Relaxed structures: MgIn2Se2Te2

In MgIn2Se2Te2, a fraction x of the Se atoms was replaced by S. Every composition used one cell of 7 atoms with 2 of these sites, and the atoms and the lattice relaxed.

MgIn2Se2Te2 (C2), relaxed in LDA (GPAW):
{"group": "C2", "cell": {"a": 8.371, "b": 11.684, "c": 5.928, "beta": 133.78}, "sites": [["In", "2a", 0, 0.5088, 0], ["In", "2b", 0, 0.266, 0.5], ["Mg", "2a", 0, 0.9989, 0], ["Se", "4c", 0.2388, 0.8751, 0.9707], ["Te", "4c", 0.2177, 0.6511, 0.5088]]}

MgIn2Se2Te2 (C2), relaxed in PBE0-1/3 (our DFT code):
{"group": "C2", "cell": {"a": 8.549, "b": 11.971, "c": 6.093, "beta": 133.49}, "sites": [["In", "2a", 0, 0.5086, 0], ["In", "2b", 0, 0.2677, 0.5], ["Mg", "2a", 0, 0.9995, 0], ["Se", "4c", 0.2495, 0.3798, 0.0058], ["Te", "4c", 0.228, 0.6454, 0.5062]]}

MgIn2SeSTe2 (P1), relaxed in PBEsol (our DFT code):
7
Lattice="-7.1974 -0.0272 -0.0017 2.2998 -6.8121 0.0391 2.3986 3.324 4.3383" pbc="T T T"
Se -4.843 -4.245 0.1
Te 1.225 -1.299 2.127
In -3.449 -0.18 2.131
Te -0.878 -4.236 2.245
S 0.03 2.387 4.342
Mg 2.316 3.314 4.33
In 0.048 -0.12 4.353

MgIn2SeSTe2 (P1), relaxed in LDA (GPAW):
7
Lattice="-7.09 -0.0397 0.0053 2.2533 -6.7177 0.0298 2.3646 3.2883 4.2624" pbc="T T T"
Se -4.784 -4.195 0.121
Te 1.205 -1.303 2.089
In -3.407 -0.176 2.094
Te -0.848 -4.175 2.209
S 0.015 2.369 4.238
In 0.046 -0.113 4.277
Mg 2.28 3.279 4.253

MgIn2SeSTe2 (P1), relaxed in PBE0-1/3 (our DFT code):
7
Lattice="-7.2702 -0.0049 -0.016 2.3445 -6.8739 0.0385 2.4211 3.3468 4.4019" pbc="T T T"
Se -4.845 -4.29 0.015
S -2.348 -0.965 0.074
Te 1.247 -1.216 2.163
In -3.468 -0.177 2.153
Te -0.958 -4.297 2.253
In 0.053 -0.117 4.411
Mg 2.344 3.334 4.395

MgIn2S2Te2 (C2), relaxed in PBEsol (our DFT code):
{"group": "C2", "cell": {"a": 8.344, "b": 11.473, "c": 5.911, "beta": 132.6}, "sites": [["In", "2a", 0, 0.5077, 0], ["In", "2b", 0, 0.2695, 0.5], ["Mg", "2a", 0, 0.9897, 0], ["S", "4c", 0.242, 0.3802, 0.9955], ["Te", "4c", 0.2213, 0.6494, 0.5159]]}

MgIn2S2Te2 (C2), relaxed in PBE0-1/3 (our DFT code):
{"group": "C2", "cell": {"a": 8.374, "b": 11.644, "c": 5.976, "beta": 132.53}, "sites": [["In", "2a", 0, 0.507, 0], ["In", "2b", 0, 0.2709, 0.5], ["Mg", "2a", 0, 0.9907, 0], ["S", "4c", 0.2346, 0.3841, 0.9794], ["Te", "4c", 0.2286, 0.6446, 0.5122]]}
